Relaxed structures from a DFT study of the reaction In* + TaF5(g) → [1 Ta in In's place, with 2 F adsorbed]* + InF3(g) at a top In atom (originally bonded to 5 O) on bare bixbyite In2O3(111)

They can include metastable forms and reference structures, such as a clean host or a free molecule. Learned potentials proposed many of the starting structures, and made any amorphous part.

A slab (F2In47O72Ta), relaxed in r2SCAN+rVV10 with the first 40 atoms held:
122
Lattice="14.3236 0 0 -7.1618 12.4046 0 0 0 27.5" pbc="T T F"
O -0.072 6.263 6
O 1.769 9.211 6
O -1.705 9.331 6
O 3.417 6.011 6.369
O -3.668 6.436 6.37
O 0.243 12.359 6.369
O 10.505 0.03 6.508
O 8.788 2.981 6.468
O 1.933 3.287 6.508
O 5.347 3.3 6.468
O 7.343 6.12 6.468
O 9.039 9.083 6.508
In -0.003 8.268 6.784
In 6.966 1.944 6.857
In 9.152 5.06 6.857
In 5.36 5.396 6.857
In -1.804 5.543 6.966
In 3.259 8.071 6.965
In -1.463 11.191 6.966
In 10.611 2.016 7.104
In 3.6 2.203 7.105
In 1.517 5.307 7.093
In 7.267 8.181 7.105
In -3.327 8.433 7.094
In 1.802 11.065 7.093
In 0.326 2.225 7.333
In -5.4 11.005 7.333
In 5.066 11.575 7.333
O 1.904 0.682 7.372
O 12.775 1.308 7.37
O 6.798 10.41 7.373
O 5.116 0.781 7.595
O 11.085 4.04 7.595
O 5.277 7.579 7.595
O -0.346 4.232 7.854
O 3.665 9.989 7.854
O -3.326 10.585 7.854
O 1.596 7.308 8.069
O -1.633 7.364 8.07
O 0.03 10.133 8.069
O 8.813 5.202 8.938
O 7.192 2.218 8.96
O 5.466 5.027 8.973
O 10.521 1.832 9.226
O 3.549 2.376 9.246
O 7.468 8.203 9.244
O 1.891 4.872 9.321
O 1.981 11.649 9.335
O -3.928 8.306 9.358
O 0.306 1.974 9.49
O -5.598 11.174 9.487
O 5.285 11.683 9.473
In 5.387 1.2 9.743
In 10.55 4.008 9.744
In 5.559 7.143 9.79
In 6.855 10.228 9.845
In 2.052 0.866 9.905
In 12.562 1.341 9.903
In 7.204 4.168 9.926
In -0.025 4.129 9.975
In -3.594 10.335 9.973
In 3.578 10.36 9.984
In 8.713 1.158 10.139
In 3.755 4.316 10.068
In 1.709 6.923 10.12
In -2.056 7.451 10.113
In 0.315 10.445 10.12
In 8.963 7 10.189
O -0.345 6.267 10.466
O 1.909 9.005 10.453
O -1.589 9.536 10.458
O -1.945 3.389 10.603
O 5.183 9.049 10.594
O -3.251 12.371 10.588
O 10.837 5.9 10.708
O 3.768 6.424 10.739
O 6.863 0.045 10.756
O 8.872 3.31 10.953
O 7.069 6.065 10.999
O 5.639 3.019 11.081
O 7.135 10.556 11.899
O 12.677 0.942 11.959
O 1.783 1.052 11.995
O 3.43 4.034 12.12
O 0.347 4.059 12.075
O -3.826 10.105 12.108
O 3.485 10.672 12.12
O 9.089 0.86 12.184
O 9.193 7.512 12.337
O 1.487 6.974 12.473
O 0.361 10.165 12.481
In -0.356 6.028 12.618
O -1.924 7.591 12.58
In 2.132 9.069 12.611
In -1.756 9.679 12.597
In 10.721 6.097 12.836
In -3.77 12.256 12.848
In -1.536 2.933 12.895
Ta 5.3 3.165 12.944
In 3.455 6.071 12.928
In 5.336 9.587 12.872
In 9.041 2.908 13.034
In 8.624 9.508 12.992
In 0.176 12.315 12.962
In 1.82 2.93 13.115
In 7.364 6.33 13.074
In -0.006 0.036 13.19
In 10.924 0.135 13.191
O 6.932 2.299 13.427
O -1.968 4.965 13.422
O 5.546 5.013 13.43
O 3.832 8.098 13.378
O -1.791 11.637 13.389
O 8.967 4.992 13.474
O 3.99 1.969 13.563
O 6.915 8.291 13.585
O 10.901 2.248 13.678
O -5.424 11.388 13.931
O 0.1 2.039 13.97
O 5.403 11.428 13.975
F 2.307 4.793 14.275
F 1.794 11.938 14.34

A slab (F2In47O72Ta), relaxed in r2SCAN+rVV10 with the first 40 atoms held:
122
Lattice="14.3236 0 0 -7.1618 12.4046 0 0 0 27.5" pbc="T T F"
O -0.072 6.263 6
O 1.769 9.211 6
O -1.705 9.331 6
O 3.417 6.011 6.369
O -3.668 6.436 6.37
O 0.243 12.359 6.369
O 10.505 0.03 6.508
O 8.788 2.981 6.468
O 1.933 3.287 6.508
O 5.347 3.3 6.468
O 7.343 6.12 6.468
O 9.039 9.083 6.508
In -0.003 8.268 6.784
In 6.966 1.944 6.857
In 9.152 5.06 6.857
In 5.36 5.396 6.857
In -1.804 5.543 6.966
In 3.259 8.071 6.965
In -1.463 11.191 6.966
In 10.611 2.016 7.104
In 3.6 2.203 7.105
In 1.517 5.307 7.093
In 7.267 8.181 7.105
In -3.327 8.433 7.094
In 1.802 11.065 7.093
In 0.326 2.225 7.333
In -5.4 11.005 7.333
In 5.066 11.575 7.333
O 1.904 0.682 7.372
O 12.775 1.308 7.37
O 6.798 10.41 7.373
O 5.116 0.781 7.595
O 11.085 4.04 7.595
O 5.277 7.579 7.595
O -0.346 4.232 7.854
O 3.665 9.989 7.854
O -3.326 10.585 7.854
O 1.596 7.308 8.069
O -1.633 7.364 8.07
O 0.03 10.133 8.069
O 8.803 5.178 8.938
O 7.16 2.232 8.981
O 5.443 5.041 8.972
O 10.506 1.829 9.226
O 7.485 8.221 9.227
O 3.512 2.385 9.261
O -3.916 8.292 9.342
O 1.969 11.646 9.345
O 1.928 4.853 9.389
O 0.294 1.976 9.477
O -5.6 11.138 9.469
O 5.28 11.683 9.47
In 10.53 4.004 9.741
In 2.041 0.824 9.817
In 5.36 1.268 9.803
In 5.592 7.14 9.753
In 6.845 10.223 9.829
In 12.552 1.345 9.898
In -0.022 4.127 9.972
In 7.152 4.171 9.979
In -3.584 10.318 9.956
In 3.57 10.355 9.98
In 8.692 1.164 10.141
In 1.73 6.911 10.115
In -2.045 7.44 10.11
In 0.306 10.45 10.121
In 3.792 4.282 10.207
In 8.978 6.991 10.164
O -0.314 6.276 10.482
O 1.905 8.982 10.473
O -1.585 9.519 10.457
O -1.948 3.397 10.594
O 5.173 9.034 10.585
O -3.264 12.354 10.554
O 10.855 5.895 10.702
O 3.796 6.43 10.718
O 6.841 0.057 10.759
O 8.855 3.311 10.956
O 7.116 6.112 10.951
O 5.492 3.163 11.134
O 1.652 0.907 11.877
O 7.124 10.55 11.881
O 12.64 0.947 11.952
O 0.349 4.038 12.078
O -3.828 10.069 12.083
O 3.476 10.693 12.1
O 9.061 0.87 12.192
O 9.217 7.509 12.329
O 3.293 4.194 12.466
O 0.352 10.174 12.461
In -0.33 6.03 12.617
O 1.549 6.946 12.58
O -1.904 7.576 12.588
In 2.113 9.103 12.629
In -1.753 9.659 12.6
In 10.738 6.086 12.832
In 3.676 6.258 12.838
In -3.79 12.189 12.777
In 1.785 2.732 12.927
In -1.557 2.927 12.888
In 5.346 9.628 12.857
In 9.013 2.916 13.033
In 7.396 6.352 13.038
In 8.62 9.495 12.981
In 0.134 12.331 12.955
In 14.287 0.001 13.163
In 10.893 0.147 13.184
O 3.888 1.841 13.226
Ta 5.218 3.213 13.191
O 5.581 5.2 13.19
O 6.882 2.306 13.377
O -1.94 4.961 13.423
O 3.837 8.218 13.44
O -1.805 11.598 13.396
O 8.985 4.995 13.467
O 6.915 8.309 13.565
O 10.88 2.257 13.68
O 0.105 2.009 13.942
O -5.433 11.372 13.909
O 5.379 11.448 13.974
F 1.764 11.914 14.321
F 4.837 3.519 15.032

A slab (F2In47O72Ta), relaxed in r2SCAN+rVV10 with the first 40 atoms held:
122
Lattice="14.3236 0 0 -7.1618 12.4046 0 0 0 27.5" pbc="T T F"
O -0.072 6.263 6
O 1.769 9.211 6
O -1.705 9.331 6
O 3.417 6.011 6.369
O -3.668 6.436 6.37
O 0.243 12.359 6.369
O 10.505 0.03 6.508
O 8.788 2.981 6.468
O 1.933 3.287 6.508
O 5.347 3.3 6.468
O 7.343 6.12 6.468
O 9.039 9.083 6.508
In -0.003 8.268 6.784
In 6.966 1.944 6.857
In 9.152 5.06 6.857
In 5.36 5.396 6.857
In -1.804 5.543 6.966
In 3.259 8.071 6.965
In -1.463 11.191 6.966
In 10.611 2.016 7.104
In 3.6 2.203 7.105
In 1.517 5.307 7.093
In 7.267 8.181 7.105
In -3.327 8.433 7.094
In 1.802 11.065 7.093
In 0.326 2.225 7.333
In -5.4 11.005 7.333
In 5.066 11.575 7.333
O 1.904 0.682 7.372
O 12.775 1.308 7.37
O 6.798 10.41 7.373
O 5.116 0.781 7.595
O 11.085 4.04 7.595
O 5.277 7.579 7.595
O -0.346 4.232 7.854
O 3.665 9.989 7.854
O -3.326 10.585 7.854
O 1.596 7.308 8.069
O -1.633 7.364 8.07
O 0.03 10.133 8.069
O 8.79 5.138 8.937
O 7.177 2.235 8.965
O 5.456 5.021 8.952
O 10.512 1.813 9.237
O 7.484 8.216 9.228
O 3.497 2.389 9.254
O -3.92 8.289 9.341
O 1.934 4.851 9.374
O 1.976 11.659 9.376
O 0.319 1.995 9.473
O -5.594 11.128 9.472
O 5.269 11.681 9.473
In 10.525 3.978 9.734
In 5.608 7.134 9.74
In 2.042 0.81 9.815
In 5.332 1.304 9.754
In 12.59 1.36 9.838
In 6.841 10.224 9.834
In 7.153 4.148 9.971
In -0.021 4.169 9.986
In -3.554 10.305 9.981
In 3.556 10.325 10.002
In 1.737 6.9 10.119
In -2.064 7.434 10.12
In 0.313 10.459 10.117
In 8.702 1.158 10.18
In 3.798 4.291 10.183
In 8.973 6.973 10.152
O -0.324 6.287 10.489
O 1.885 8.98 10.494
O -1.555 9.533 10.489
O -1.938 3.395 10.578
O 5.172 9.03 10.589
O -3.253 12.356 10.554
O 6.82 0.134 10.683
O 10.802 5.847 10.674
O 3.845 6.417 10.684
O 7.117 6.081 10.942
O 8.849 3.217 10.975
O 5.493 3.161 11.125
O 1.661 0.897 11.878
O 12.739 0.973 11.891
O 7.117 10.541 11.884
O 0.346 4.083 12.097
O -3.804 10.037 12.101
O 3.45 10.689 12.129
O 9.174 7.476 12.324
O 8.99 0.772 12.423
O 3.313 4.17 12.448
O 1.653 6.832 12.382
O -2.072 7.54 12.379
O 0.409 10.419 12.367
In -0.331 6.193 12.671
In 1.96 9.032 12.673
In -1.629 9.57 12.67
In 7.025 0.073 12.79
In 10.717 6.05 12.801
In 3.703 6.274 12.801
In -3.81 12.139 12.77
In 1.778 2.743 12.899
In -1.491 3.002 12.853
In 5.309 9.614 12.858
In 11.062 0.199 12.982
In 7.38 6.348 13.028
In 8.619 9.471 12.958
In 9.007 2.898 13.057
O 3.898 1.81 13.215
Ta 5.169 3.22 13.176
O 5.564 5.207 13.194
In -7.156 12.4 13.162
O 6.841 2.28 13.358
O -1.911 5.019 13.441
O 3.764 8.239 13.448
O -1.859 11.541 13.442
O 8.962 4.962 13.465
O 10.933 2.271 13.564
O 6.884 8.303 13.554
F -0.003 8.282 13.807
O 0.117 2.01 13.932
O -5.438 11.341 13.918
O 5.396 11.469 13.95
F 4.843 3.503 15.031

A slab (F2In47O72Ta), relaxed in r2SCAN+rVV10 with the first 40 atoms held:
122
Lattice="14.3236 0 0 -7.1618 12.4046 0 0 0 27.5" pbc="T T F"
O -0.072 6.263 6
O 1.769 9.211 6
O -1.705 9.331 6
O 3.417 6.011 6.369
O -3.668 6.436 6.37
O 0.243 12.359 6.369
O 10.505 0.03 6.508
O 8.788 2.981 6.468
O 1.933 3.287 6.508
O 5.347 3.3 6.468
O 7.343 6.12 6.468
O 9.039 9.083 6.508
In -0.003 8.268 6.784
In 6.966 1.944 6.857
In 9.152 5.06 6.857
In 5.36 5.396 6.857
In -1.804 5.543 6.966
In 3.259 8.071 6.965
In -1.463 11.191 6.966
In 10.611 2.016 7.104
In 3.6 2.203 7.105
In 1.517 5.307 7.093
In 7.267 8.181 7.105
In -3.327 8.433 7.094
In 1.802 11.065 7.093
In 0.326 2.225 7.333
In -5.4 11.005 7.333
In 5.066 11.575 7.333
O 1.904 0.682 7.372
O 12.775 1.308 7.37
O 6.798 10.41 7.373
O 5.116 0.781 7.595
O 11.085 4.04 7.595
O 5.277 7.579 7.595
O -0.346 4.232 7.854
O 3.665 9.989 7.854
O -3.326 10.585 7.854
O 1.596 7.308 8.069
O -1.633 7.364 8.07
O 0.03 10.133 8.069
O 7.206 2.201 8.967
O 5.476 5.022 8.967
O 8.813 5.154 8.954
O 10.516 1.809 9.241
O 3.544 2.404 9.229
O 7.471 8.191 9.246
O 1.9 4.877 9.305
O -3.916 8.296 9.338
O 1.969 11.633 9.397
O 0.32 1.984 9.474
O -5.606 11.191 9.472
O 5.295 11.666 9.481
In 5.373 1.239 9.713
In 12.59 1.341 9.843
In 10.552 3.99 9.76
In 5.576 7.137 9.791
In 2.059 0.87 9.882
In 7.207 4.143 9.939
In 6.891 10.22 9.916
In -3.58 10.347 9.949
In -0.013 4.134 9.962
In 3.585 10.337 9.989
In 3.759 4.335 10.054
In 1.711 6.924 10.117
In -2.048 7.454 10.128
In 0.272 10.407 10.139
In 8.722 1.127 10.208
In 8.977 6.989 10.179
O -0.322 6.251 10.436
O 1.883 9.012 10.48
O -1.607 9.551 10.545
O 3.923 0.009 10.559
O -1.929 3.37 10.589
O 5.193 9.043 10.615
O 6.848 0.054 10.719
O 10.835 5.87 10.706
O 3.771 6.44 10.732
O 8.866 3.193 10.988
O 7.058 6.03 11.003
O 5.632 3.023 11.082
O 12.764 0.936 11.898
O 1.76 1.069 11.966
O -3.928 10.199 11.987
O 7.201 10.48 11.973
O 0.361 4.056 12.064
O 3.422 4.052 12.102
O 3.487 10.678 12.13
O 9.167 7.47 12.281
O -1.896 7.523 12.435
O 8.984 0.711 12.452
O 1.493 6.976 12.474
In -0.348 6.02 12.597
In 2.1 9.079 12.624
O 0.311 10.182 12.639
In -2.006 9.584 12.77
In -3.838 12.265 12.82
In -0.088 12.326 12.831
In -1.496 2.957 12.86
Ta 5.256 3.194 12.94
In 3.459 6.091 12.925
In 10.731 6.145 12.861
In 5.404 9.547 12.899
In 11.094 0.164 13.012
In 1.824 2.931 13.121
In 9.01 2.886 13.082
In 7.386 6.329 13.074
In 0.047 0.007 13.191
In 8.782 9.442 13.18
O 6.874 2.288 13.433
O -1.963 4.965 13.421
O 5.524 5.028 13.437
O 3.829 8.124 13.377
O -1.917 11.616 13.423
O 8.972 4.963 13.475
O 3.948 2 13.563
O 10.924 2.223 13.569
O 6.965 8.264 13.675
O 0.097 2.033 13.958
O -5.413 11.426 13.982
O 5.423 11.431 13.961
F -3.587 8.85 14.195
F 2.319 4.797 14.269
